Relaxed structures from a DFT study of Zr(NEtMe)4 adsorbed on β-Si3N4(0001) with 6.0 NH2 and 6.0 NH per nm²

They can include metastable forms and reference structures, such as a clean host or a free molecule. Learned potentials proposed many of the starting structures, and made any amorphous part.

A slab (C12H77N73Si45Zr), relaxed in r2SCAN+rVV10 with the first 60 atoms held:
208
Lattice="13.1581 0 0 -6.5791 11.3953 0 0 0 33" pbc="T T F"
H 10.907 0.976 5
H 6.859 1.361 5
H 1.971 1.461 5
H 4.328 4.775 5
H 0.28 5.159 5
H 8.55 5.26 5
H -2.251 8.573 5
H 6.859 8.957 5
H 1.971 9.058 5
H 4.546 1.866 5.36
H -0.657 2.727 5.36
H 9.268 3.005 5.359
H -2.033 5.664 5.36
H 5.922 6.525 5.36
H 2.689 6.803 5.359
H 4.546 9.463 5.36
H -0.657 10.323 5.36
H -3.89 10.602 5.359
N 8.772 0 6.197
Si 10.487 0.212 6.197
Si 7.731 1.379 6.197
Si 1.52 2.207 6.197
N -0.203 2.392 6.197
N 4.609 2.426 6.197
N 8.752 2.779 6.197
N 2.193 3.798 6.197
Si 3.908 4.011 6.197
Si 1.152 5.177 6.197
Si 8.099 6.006 6.197
N -1.97 6.225 6.197
N 6.376 6.191 6.197
N 2.173 6.577 6.197
N -4.386 7.597 6.197
Si -2.672 7.809 6.197
Si 7.731 8.975 6.197
Si 1.52 9.804 6.197
N -0.203 9.989 6.197
N 4.609 10.023 6.197
N -4.406 10.375 6.197
N 4.386 0 7.649
N 10.985 1.02 7.649
N 1.97 1.372 7.649
N 6.782 1.406 7.649
Si 5.059 1.591 7.649
Si -1.152 2.42 7.649
Si 9.251 3.586 7.649
N -2.193 3.799 7.649
N 4.406 4.818 7.649
N 0.203 5.205 7.649
N 8.549 5.171 7.649
Si -1.52 5.389 7.649
Si 5.427 6.218 7.649
Si 2.672 7.384 7.649
N 4.386 7.597 7.649
N -2.173 8.617 7.649
N 1.97 8.969 7.649
N 6.782 9.003 7.649
Si 5.059 9.188 7.649
Si -1.152 10.017 7.649
Si -3.908 11.183 7.649
N 8.772 0 9.132
Si 10.493 0.2 9.102
Si 7.738 1.391 9.102
Si 1.505 2.208 9.104
N -0.22 2.392 9.095
N 4.617 2.413 9.095
N 8.76 2.792 9.095
N 2.193 3.798 9.131
Si 3.914 3.998 9.103
Si 1.159 5.189 9.102
Si 8.085 6.006 9.103
N -1.962 6.212 9.094
N 6.36 6.189 9.096
N 2.182 6.59 9.094
N -4.386 7.597 9.133
Si -2.665 7.797 9.102
Si 7.738 8.988 9.103
Si 1.505 9.805 9.102
N -0.22 9.989 9.096
N 4.617 10.009 9.095
N -4.4 10.39 9.095
N 10.991 1.001 10.556
N 1.947 1.377 10.559
N 6.795 1.421 10.556
Si 5.074 1.589 10.557
Si -1.163 2.408 10.556
Si 9.248 3.602 10.556
N -2.192 3.799 10.648
N 4.411 4.797 10.557
N 0.218 5.222 10.555
N 8.532 5.174 10.558
Si -1.502 5.386 10.555
Si 5.415 6.202 10.558
Si 2.668 7.399 10.555
N 4.387 7.595 10.648
N -2.17 8.601 10.557
N 1.951 8.972 10.556
N 6.794 9.015 10.557
Si 5.074 9.181 10.556
Si -1.166 10.007 10.556
Si -3.915 11.201 10.558
N 4.384 0.002 10.65
N -0.16 2.423 11.94
N 4.562 2.453 11.941
N 8.757 2.725 11.938
N 6.424 6.216 11.939
N -2.026 6.252 11.933
N 2.18 6.522 11.936
N -0.161 10.02 11.939
N 4.559 10.045 11.938
N -4.404 10.315 11.936
Si 10.474 0.223 12.016
Si 7.726 1.364 12.017
Si 1.535 2.208 12.028
Si 3.896 4.025 12.025
Si 1.146 5.162 12.02
Si 8.117 6.006 12.02
Si -2.685 7.826 12.02
Si 7.721 8.957 12.02
Si 1.534 9.806 12.017
N 8.77 -0.001 12.182
N 2.192 3.797 12.19
N 8.77 7.596 12.189
H 4.138 1.817 12.615
H 9.515 2.676 12.619
H -0.494 3.117 12.609
H -2.439 5.618 12.616
H 2.943 6.47 12.611
H 6.08 6.888 12.623
H 4.14 9.412 12.619
H -3.651 10.277 12.621
H -0.499 10.699 12.62
N 10.919 1.124 13.422
N 6.724 1.304 13.425
N 2.082 1.359 13.42
N 4.336 4.929 13.422
N 0.132 5.115 13.404
N 8.676 5.173 13.434
N -2.238 8.72 13.434
N 6.721 8.894 13.432
N 2.09 8.968 13.423
H 1.782 0.404 13.546
H 11.902 1.335 13.527
H 6.06 2.057 13.541
H -0.548 5.852 13.518
H 1.784 8.011 13.53
H 8.357 4.222 13.559
H 5.309 5.141 13.58
H -1.255 8.923 13.554
H 6.055 9.643 13.559
H 10.517 0.785 14.285
H 7.22 1.111 14.285
H 2.166 1.861 14.296
H 3.826 4.741 14.277
H 0.533 4.827 14.287
H 8.579 5.708 14.286
H -2.646 8.364 14.288
H 7.225 8.698 14.286
H 1.997 9.486 14.286
H 4.389 1.261 14.978
H -1.367 3.567 14.971
H -0.116 2.349 15.106
H 3.428 6.961 15.094
H 1.743 6.482 15.317
H 4.668 2.935 15.466
H -2.019 5.548 15.622
C -0.735 3.035 15.69
C 4.367 1.95 15.832
H -0.596 6.578 15.815
C 2.693 6.621 15.837
H -3.883 11.38 15.933
H 5.172 5.479 16.072
H -1.397 2.438 16.339
N 3.043 1.993 16.43
N 3.103 5.372 16.449
C -1.338 5.986 16.355
N 0.107 3.926 16.464
H 0.474 0.836 16.574
H 5.126 1.604 16.552
H 2.562 7.433 16.567
C 2.622 0.654 16.806
C 4.48 5.38 16.926
H -1.917 6.662 16.99
Zr 2.071 3.707 17.083
C -0.663 4.913 17.21
C 1.203 0.607 17.351
H 4.698 4.398 17.374
H 4.708 7.458 17.523
H 3.32 0.242 17.555
H -5.603 11.008 17.739
H -1.426 4.406 17.824
H 0.006 5.417 17.922
C 4.804 6.46 17.954
H 1.056 1.311 18.178
H 5.832 6.35 18.307
H 4.136 6.388 18.813
N 2.206 3.767 19.157
H 3.081 1.887 19.327
H 1.725 5.809 19.254
C 1.895 4.958 19.92
C 2.738 2.696 19.982
H 0.845 1.774 20.504
H 3.634 3.052 20.521
H 0.999 4.852 20.548
H 2.729 5.235 20.585
C 1.751 2.128 21
H 2.197 1.292 21.543
H 1.459 2.88 21.735

A slab (C12H77N73Si45Zr), relaxed in r2SCAN+rVV10 with the first 60 atoms held:
208
Lattice="13.1581 0 0 -6.5791 11.3953 0 0 0 33" pbc="T T F"
H 10.907 0.976 5
H 6.859 1.361 5
H 1.971 1.461 5
H 4.328 4.775 5
H 0.28 5.159 5
H 8.55 5.26 5
H -2.251 8.573 5
H 6.859 8.957 5
H 1.971 9.058 5
H 4.546 1.866 5.36
H -0.657 2.727 5.36
H 9.268 3.005 5.359
H -2.033 5.664 5.36
H 5.922 6.525 5.36
H 2.689 6.803 5.359
H 4.546 9.463 5.36
H -0.657 10.323 5.36
H -3.89 10.602 5.359
N 8.772 0 6.197
Si 10.487 0.212 6.197
Si 7.731 1.379 6.197
Si 1.52 2.207 6.197
N -0.203 2.392 6.197
N 4.609 2.426 6.197
N 8.752 2.779 6.197
N 2.193 3.798 6.197
Si 3.908 4.011 6.197
Si 1.152 5.177 6.197
Si 8.099 6.006 6.197
N -1.97 6.225 6.197
N 6.376 6.191 6.197
N 2.173 6.577 6.197
N -4.386 7.597 6.197
Si -2.672 7.809 6.197
Si 7.731 8.975 6.197
Si 1.52 9.804 6.197
N -0.203 9.989 6.197
N 4.609 10.023 6.197
N -4.406 10.375 6.197
N 4.386 0 7.649
N 10.985 1.02 7.649
N 1.97 1.372 7.649
N 6.782 1.406 7.649
Si 5.059 1.591 7.649
Si -1.152 2.42 7.649
Si 9.251 3.586 7.649
N -2.193 3.799 7.649
N 4.406 4.818 7.649
N 0.203 5.205 7.649
N 8.549 5.171 7.649
Si -1.52 5.389 7.649
Si 5.427 6.218 7.649
Si 2.672 7.384 7.649
N 4.386 7.597 7.649
N -2.173 8.617 7.649
N 1.97 8.969 7.649
N 6.782 9.003 7.649
Si 5.059 9.188 7.649
Si -1.152 10.017 7.649
Si -3.908 11.183 7.649
N 8.772 0 9.132
Si 10.493 0.201 9.103
Si 7.737 1.391 9.103
Si 1.505 2.208 9.102
N -0.22 2.391 9.095
N 4.618 2.413 9.095
N 8.76 2.792 9.095
N 2.192 3.798 9.132
Si 3.914 3.998 9.102
Si 1.158 5.188 9.103
Si 8.085 6.006 9.103
N -1.962 6.211 9.095
N 6.359 6.19 9.095
N 2.18 6.591 9.095
N -4.386 7.597 9.132
Si -2.664 7.797 9.102
Si 7.739 8.987 9.101
Si 1.506 9.805 9.101
N -0.219 9.989 9.095
N 4.617 10.01 9.096
N -4.397 10.388 9.093
N 4.389 0.004 10.647
N 10.991 1.001 10.559
N 1.951 1.375 10.554
N 6.796 1.423 10.559
Si 5.076 1.592 10.56
Si -1.163 2.407 10.558
Si 9.246 3.601 10.557
N -2.193 3.797 10.648
N 4.409 4.8 10.556
N 0.215 5.217 10.558
N 8.531 5.174 10.557
Si -1.504 5.383 10.556
Si 5.414 6.205 10.556
Si 2.666 7.399 10.557
N -2.164 8.598 10.557
N 1.952 8.973 10.556
N 6.795 9.017 10.555
Si 5.075 9.183 10.557
Si -1.163 10.007 10.556
Si -3.908 11.2 10.552
N 4.385 7.596 10.651
N -0.158 2.419 11.94
N 4.564 2.457 11.944
N 8.754 2.727 11.941
N -2.02 6.247 11.938
N 6.425 6.224 11.935
N 2.173 6.521 11.938
N -0.158 10.022 11.938
N 4.561 10.047 11.94
N -4.389 10.31 11.926
Si 10.477 0.227 12.022
Si 7.724 1.366 12.022
Si 1.537 2.203 12.021
Si 3.892 4.029 12.024
Si 1.141 5.159 12.023
Si 8.118 6.006 12.021
Si -2.679 7.822 12.019
Si 7.732 8.958 12.011
Si 1.536 9.81 12.015
N 8.772 0.002 12.185
N 2.188 3.795 12.192
N -4.383 7.594 12.183
H 4.143 1.822 12.622
H 9.508 2.688 12.625
H -0.497 3.095 12.624
H -2.438 5.614 12.619
H 2.943 6.459 12.607
H 6.091 6.911 12.61
H 4.142 9.416 12.622
H -3.631 10.262 12.607
H -0.499 10.698 12.621
N 10.919 1.124 13.433
N 2.1 1.335 13.402
N 6.726 1.297 13.433
N 4.326 4.962 13.405
N 0.138 5.103 13.43
N 8.669 5.176 13.435
N -2.235 8.721 13.428
N 6.736 8.905 13.421
N 2.094 8.968 13.419
H 1.803 0.374 13.489
H 5.304 5.178 13.533
H -0.541 5.843 13.542
H 1.778 8.013 13.518
H 6.07 9.655 13.545
H 11.898 1.33 13.57
H 6.062 2.046 13.571
H 8.347 4.229 13.575
H -1.252 8.919 13.554
H 10.483 0.804 14.287
H 7.224 1.081 14.286
H 2.044 1.823 14.284
H 3.87 4.745 14.282
H 0.627 4.914 14.293
H 8.606 5.717 14.286
H -2.651 8.383 14.285
H 7.241 8.714 14.276
H 1.973 9.483 14.281
H 4.888 7.421 14.643
H 4.372 2.847 15.218
H 1.967 3.467 15.212
H 3.319 7.235 15.411
H 0.321 7.434 15.353
C 4.323 7.676 15.548
H 4.17 8.765 15.551
H 5.991 4.682 15.743
H -0.289 8.999 15.915
H 6.903 7.13 16.032
H 6.648 3.098 16.174
C 0.019 8.001 16.237
H 6.265 9.566 16.232
C 4.493 3.204 16.254
C 2.122 3.554 16.299
C 5.87 3.826 16.41
N 3.421 4.122 16.603
H 2 2.549 16.732
H 1.316 4.183 16.685
H -0.854 7.51 16.672
N 4.941 7.169 16.76
H 1.996 8.646 16.784
H 4.421 2.3 16.884
C 6.338 7.496 16.91
C 6.615 8.988 17.089
C 1.17 8.089 17.239
H 7.687 9.172 17.2
H 6.039 4.172 17.435
Zr 3.55 5.938 17.61
N 1.671 6.804 17.683
H 6.724 6.951 17.777
H -0.154 5.743 18.017
H 6.108 9.368 17.979
H 0.841 8.683 18.109
C 0.743 6.096 18.545
H 1.223 5.209 18.979
H 4.436 3.335 19.072
H 0.408 6.723 19.387
N 4.187 5.376 19.507
H 4.599 8.087 19.495
C 4.515 4.024 19.913
H 2.895 7.8 19.883
H 5.538 3.957 20.315
C 3.917 7.716 20.265
C 4.248 6.28 20.64
H 3.838 3.663 20.703
H 5.257 6.247 21.086
H 4.004 8.371 21.133
H 3.56 5.942 21.433

A slab (C12H77N73Si45Zr), relaxed in r2SCAN+rVV10 with the first 60 atoms held:
208
Lattice="13.1581 0 0 -6.5791 11.3953 0 0 0 33" pbc="T T F"
H 10.907 0.976 5
H 6.859 1.361 5
H 1.971 1.461 5
H 4.328 4.775 5
H 0.28 5.159 5
H 8.55 5.26 5
H -2.251 8.573 5
H 6.859 8.957 5
H 1.971 9.058 5
H 4.546 1.866 5.36
H -0.657 2.727 5.36
H 9.268 3.005 5.359
H -2.033 5.664 5.36
H 5.922 6.525 5.36
H 2.689 6.803 5.359
H 4.546 9.463 5.36
H -0.657 10.323 5.36
H -3.89 10.602 5.359
N 8.772 0 6.197
Si 10.487 0.212 6.197
Si 7.731 1.379 6.197
Si 1.52 2.207 6.197
N -0.203 2.392 6.197
N 4.609 2.426 6.197
N 8.752 2.779 6.197
N 2.193 3.798 6.197
Si 3.908 4.011 6.197
Si 1.152 5.177 6.197
Si 8.099 6.006 6.197
N -1.97 6.225 6.197
N 6.376 6.191 6.197
N 2.173 6.577 6.197
N -4.386 7.597 6.197
Si -2.672 7.809 6.197
Si 7.731 8.975 6.197
Si 1.52 9.804 6.197
N -0.203 9.989 6.197
N 4.609 10.023 6.197
N -4.406 10.375 6.197
N 4.386 0 7.649
N 10.985 1.02 7.649
N 1.97 1.372 7.649
N 6.782 1.406 7.649
Si 5.059 1.591 7.649
Si -1.152 2.42 7.649
Si 9.251 3.586 7.649
N -2.193 3.799 7.649
N 4.406 4.818 7.649
N 0.203 5.205 7.649
N 8.549 5.171 7.649
Si -1.52 5.389 7.649
Si 5.427 6.218 7.649
Si 2.672 7.384 7.649
N 4.386 7.597 7.649
N -2.173 8.617 7.649
N 1.97 8.969 7.649
N 6.782 9.003 7.649
Si 5.059 9.188 7.649
Si -1.152 10.017 7.649
Si -3.908 11.183 7.649
N 8.772 0 9.13
Si 10.493 0.2 9.1
Si 7.738 1.391 9.1
Si 1.507 2.207 9.103
N -0.218 2.393 9.095
N 4.615 2.413 9.095
N 8.76 2.793 9.095
N 2.193 3.798 9.132
Si 3.913 3.999 9.103
Si 1.158 5.188 9.102
Si 8.085 6.007 9.102
N -1.962 6.212 9.094
N 6.359 6.19 9.096
N 2.182 6.589 9.095
N -4.386 7.597 9.132
Si -2.665 7.798 9.102
Si 7.737 8.987 9.103
Si 1.506 9.804 9.101
N -0.219 9.988 9.095
N 4.617 10.01 9.095
N -4.399 10.389 9.095
N 4.386 -0.001 10.649
N 10.992 1.005 10.552
N 1.951 1.375 10.558
N 6.792 1.422 10.552
Si 5.072 1.587 10.557
Si -1.161 2.41 10.557
Si 9.247 3.603 10.556
N -2.193 3.799 10.648
N 4.412 4.8 10.559
N 0.215 5.219 10.556
N 8.53 5.175 10.558
Si -1.504 5.386 10.556
Si 5.415 6.206 10.557
Si 2.667 7.397 10.558
N -2.168 8.599 10.558
N 1.951 8.97 10.553
N 6.795 9.017 10.558
Si 5.074 9.184 10.557
Si -1.163 10.004 10.558
Si -3.912 11.198 10.557
N 4.385 7.596 10.65
N -0.159 2.421 11.943
N 4.561 2.448 11.943
N 8.753 2.728 11.937
N -2.025 6.248 11.937
N 6.42 6.222 11.941
N 2.177 6.518 11.942
N -0.157 10.016 11.94
N 4.563 10.051 11.938
N -4.402 10.319 11.939
Si 10.473 0.227 12.009
Si 7.726 1.365 12.009
Si 1.538 2.206 12.024
Si 3.896 4.023 12.023
Si 1.141 5.156 12.022
Si 8.115 6.007 12.021
Si -2.683 7.823 12.021
Si 7.723 8.96 12.021
Si 1.539 9.81 12.011
N 8.771 0.002 12.167
N 2.192 3.796 12.181
N 8.77 7.597 12.188
H 4.128 1.816 12.618
H 9.511 2.674 12.618
H -0.484 3.118 12.614
H -2.446 5.614 12.615
H 2.943 6.454 12.614
H 6.083 6.904 12.619
H 4.134 9.421 12.616
H -3.644 10.273 12.62
H -0.491 10.699 12.619
N 10.903 1.138 13.413
N 6.729 1.285 13.418
N 2.103 1.374 13.43
N 4.336 4.922 13.434
N 0.129 5.08 13.419
N 8.672 5.173 13.431
N -2.238 8.722 13.43
N 6.721 8.894 13.43
N 2.12 8.979 13.407
H 1.795 0.417 13.538
H 11.879 1.378 13.506
H 6.042 2.016 13.536
H 5.32 5.139 13.525
H -0.554 5.82 13.509
H 1.841 8.013 13.499
H 8.362 4.22 13.559
H -1.257 8.931 13.557
H 6.05 9.639 13.556
H 10.532 0.764 14.275
H 7.247 1.125 14.271
H 1.979 1.893 14.294
H 3.971 4.53 14.297
H 0.633 4.945 14.291
H 8.6 5.706 14.287
H -2.661 8.393 14.287
H 7.22 8.696 14.286
H 2.013 9.48 14.278
H -0.137 1.39 15.176
H 2.628 6.501 15.203
H 0.975 7.123 15.151
H -0.272 3.133 15.327
H 5.743 3.325 15.338
H 3.996 1.492 15.434
C 1.755 6.734 15.819
H 5.594 0.898 15.862
C -0.167 2.211 15.908
H 5.153 5.729 16.052
C 4.797 1.572 16.174
H 10.854 2.105 16.188
C 5.295 2.999 16.292
H -0.788 5.823 16.26
H 1.723 0.231 16.373
N 1.284 5.551 16.508
H 2.034 7.551 16.501
N 1.101 2.247 16.624
N 4.24 3.91 16.681
C 11.759 2.037 16.795
H 6.109 3.046 17.035
C 4.75 5.244 16.954
H 4.422 1.221 17.138
C -0.05 5.708 17.073
C 1.476 0.953 17.167
Zr 2.243 3.86 17.204
H 11.752 1.072 17.306
H 3.953 5.904 17.329
H -1.448 2.821 17.554
H -0.319 4.771 17.584
H -0.067 7.826 17.562
H 5.544 5.23 17.715
H 0.684 0.514 17.787
H 2.358 1.047 17.81
C -0.195 6.863 18.058
H -1.187 6.855 18.515
H 0.552 6.78 18.851
H 0.416 2.622 19.297
N 2.125 3.806 19.276
H 4.008 4.688 19.567
C 1.04 3.173 20.009
C 3.156 4.329 20.15
H -0.319 4.859 20.134
H 1.455 2.422 20.703
H 3.533 3.554 20.835
C 0.152 4.132 20.799
H 2.811 5.17 20.769
H -0.637 3.583 21.318
H 0.72 4.682 21.55

A slab (C12H77N73Si45Zr), relaxed in r2SCAN+rVV10 with the first 60 atoms held:
208
Lattice="13.1581 0 0 -6.5791 11.3953 0 0 0 33" pbc="T T F"
H 10.907 0.976 5
H 6.859 1.361 5
H 1.971 1.461 5
H 4.328 4.775 5
H 0.28 5.159 5
H 8.55 5.26 5
H -2.251 8.573 5
H 6.859 8.957 5
H 1.971 9.058 5
H 4.546 1.866 5.36
H -0.657 2.727 5.36
H 9.268 3.005 5.359
H -2.033 5.664 5.36
H 5.922 6.525 5.36
H 2.689 6.803 5.359
H 4.546 9.463 5.36
H -0.657 10.323 5.36
H -3.89 10.602 5.359
N 8.772 0 6.197
Si 10.487 0.212 6.197
Si 7.731 1.379 6.197
Si 1.52 2.207 6.197
N -0.203 2.392 6.197
N 4.609 2.426 6.197
N 8.752 2.779 6.197
N 2.193 3.798 6.197
Si 3.908 4.011 6.197
Si 1.152 5.177 6.197
Si 8.099 6.006 6.197
N -1.97 6.225 6.197
N 6.376 6.191 6.197
N 2.173 6.577 6.197
N -4.386 7.597 6.197
Si -2.672 7.809 6.197
Si 7.731 8.975 6.197
Si 1.52 9.804 6.197
N -0.203 9.989 6.197
N 4.609 10.023 6.197
N -4.406 10.375 6.197
N 4.386 0 7.649
N 10.985 1.02 7.649
N 1.97 1.372 7.649
N 6.782 1.406 7.649
Si 5.059 1.591 7.649
Si -1.152 2.42 7.649
Si 9.251 3.586 7.649
N -2.193 3.799 7.649
N 4.406 4.818 7.649
N 0.203 5.205 7.649
N 8.549 5.171 7.649
Si -1.52 5.389 7.649
Si 5.427 6.218 7.649
Si 2.672 7.384 7.649
N 4.386 7.597 7.649
N -2.173 8.617 7.649
N 1.97 8.969 7.649
N 6.782 9.003 7.649
Si 5.059 9.188 7.649
Si -1.152 10.017 7.649
Si -3.908 11.183 7.649
N 8.772 0 9.132
Si 10.493 0.2 9.102
Si 7.738 1.39 9.102
Si 1.506 2.207 9.102
N -0.219 2.392 9.095
N 4.617 2.413 9.095
N 8.759 2.792 9.095
N 2.193 3.798 9.131
Si 3.914 3.998 9.102
Si 1.159 5.189 9.101
Si 8.085 6.006 9.103
N -1.962 6.211 9.094
N 6.36 6.19 9.095
N 2.182 6.591 9.095
N -4.385 7.597 9.132
Si -2.664 7.797 9.102
Si 7.739 8.987 9.101
Si 1.506 9.805 9.102
N -0.219 9.988 9.095
N 4.617 10.01 9.095
N -4.397 10.389 9.096
N 10.99 1.003 10.557
N 1.951 1.375 10.556
N 6.795 1.42 10.557
Si 5.075 1.587 10.557
Si -1.164 2.409 10.556
Si 9.244 3.602 10.557
N 10.963 3.797 10.647
N 4.412 4.8 10.557
N 0.215 5.22 10.555
N 8.529 5.175 10.558
Si -1.505 5.384 10.555
Si 5.417 6.206 10.557
Si 2.669 7.401 10.556
N 4.388 7.597 10.649
N -2.166 8.598 10.558
N 1.953 8.973 10.556
N 6.796 9.018 10.555
Si 5.077 9.184 10.556
Si -1.163 10.005 10.556
Si -3.912 11.197 10.559
N 4.386 0 10.65
N -0.158 2.424 11.937
N 4.564 2.452 11.94
N 8.75 2.728 11.941
N -2.026 6.242 11.936
N 6.419 6.213 11.942
N 2.177 6.524 11.938
N -0.153 10.027 11.936
N 4.559 10.051 11.935
N -4.403 10.319 11.942
Si 10.477 0.229 12.02
Si 7.723 1.364 12.021
Si 1.536 2.213 12.015
Si 3.9 4.025 12.02
Si 1.149 5.161 12.015
Si 8.114 6.005 12.024
Si -2.683 7.82 12.02
Si 7.722 8.958 12.019
Si 1.541 9.808 12.018
N 8.773 0.002 12.187
N 2.196 3.799 12.179
N 8.77 7.595 12.188
H 4.147 1.819 12.622
H 9.503 2.689 12.626
H -0.496 3.102 12.619
H -2.456 5.606 12.607
H 2.935 6.477 12.619
H 6.079 6.897 12.618
H 4.15 9.418 12.621
H -3.644 10.264 12.623
H -0.486 10.716 12.611
N 10.92 1.129 13.429
N 6.721 1.29 13.43
N 2.095 1.378 13.422
N 4.333 4.926 13.429
N 0.143 5.096 13.418
N 8.682 5.181 13.433
N -2.213 8.716 13.417
N 6.704 8.887 13.41
N 2.097 8.972 13.428
H 1.776 0.427 13.542
H -0.529 5.844 13.52
H -1.231 8.959 13.451
H 11.899 1.337 13.561
H 6.056 2.038 13.569
H 8.363 4.237 13.597
H 5.31 5.138 13.572
H 1.78 8.021 13.557
H 6.046 9.639 13.558
H 10.489 0.807 14.284
H 7.215 1.069 14.283
H 2.021 1.905 14.281
H 3.893 4.614 14.284
H 0.633 4.923 14.285
H 8.681 5.732 14.281
H -2.503 8.305 14.299
H 7.162 8.613 14.265
H 2.014 9.507 14.281
H -1.991 5.807 15.057
H 6.611 6.483 15.118
H -0.354 7.66 15.15
H -3.422 10.832 15.151
H -4.251 9.301 15.378
H 5.035 7.113 15.596
H -5.117 10.794 15.711
C -4.134 10.311 15.808
H -1.112 9.93 15.85
C 5.96 6.672 15.975
C -2.049 5.953 16.145
C -0.598 7.855 16.208
H 0.579 9.66 16.301
H 5.714 5.71 16.431
H -3.01 5.544 16.467
N -1.922 7.351 16.521
H 6.725 8.607 16.54
C -0.449 9.34 16.487
H -1.255 5.339 16.598
H 0.154 7.293 16.79
H 1.777 1.381 16.927
C 6.639 7.605 16.976
H 4.123 0.539 17.128
N -3.663 10.223 17.175
H 7.773 5.048 17.392
N 7.961 7.177 17.393
H -0.683 9.576 17.531
Zr -3.434 8.243 17.632
C 3.326 0.09 17.747
C 2.193 1.102 17.896
H 5.981 7.711 17.857
C 7.955 5.893 18.07
H 2.553 2.013 18.378
H 1.383 0.688 18.501
H 8.923 5.709 18.554
H -2.812 11.282 18.728
H 7.189 5.853 18.862
H -0.806 7.461 19.068
N -2.727 8.144 19.578
H -4.875 9.831 19.765
H 7.67 8.175 19.874
C -1.4 7.699 19.953
C -4.918 8.943 20.403
H -0.862 8.47 20.526
H -1.435 6.798 20.584
C -3.522 8.452 20.751
H 7.688 9.209 21.305
H -3.599 7.566 21.405
H -3.008 9.222 21.352

The free adsorbate (C12H32N4Zr), relaxed in r2SCAN+rVV10:
49
C12H32N4Zr
Zr 0.156 -0.099 -0.313
C -3.655 1.789 -0.454
C -2.989 0.451 -0.144
N -1.79 0.194 -0.916
C -2.037 -0.057 -2.322
H -2.955 2.61 -0.286
H -3.993 1.84 -1.491
H -4.527 1.942 0.185
H -3.719 -0.36 -0.304
H -2.724 0.422 0.918
H -1.108 -0.36 -2.823
H -2.764 -0.87 -2.473
H -2.411 0.825 -2.859
C -0.186 -1.429 3.779
C 0.823 -0.936 2.744
N 0.264 -0.052 1.743
C -0.192 1.221 2.267
H -1.025 -1.929 3.29
H -0.585 -0.607 4.375
H 0.283 -2.137 4.466
H 1.652 -0.433 3.27
H 1.26 -1.797 2.228
H -1.079 1.133 2.909
H -0.472 1.895 1.443
H 0.591 1.734 2.846
C -0.91 -3.135 -0.078
C 0.36 -3.167 -0.912
N 0.987 -1.865 -1.026
C 2.206 -1.942 -1.806
H -1.666 -2.486 -0.528
H -0.706 -2.767 0.933
H -1.338 -4.133 0.014
H 1.071 -3.88 -0.461
H 0.129 -3.571 -1.913
H 2.672 -0.96 -1.897
H 2.016 -2.315 -2.824
H 2.937 -2.624 -1.346
C 2.871 2.805 0.294
C 2.63 1.546 -0.535
N 1.293 1.428 -1.092
C 0.976 2.43 -2.083
H 3.875 2.797 0.723
H 2.148 2.867 1.109
H 2.777 3.706 -0.313
H 2.82 0.669 0.102
H 3.379 1.496 -1.344
H 1.727 2.449 -2.888
H 0.92 3.446 -1.667
H 0.006 2.215 -2.536
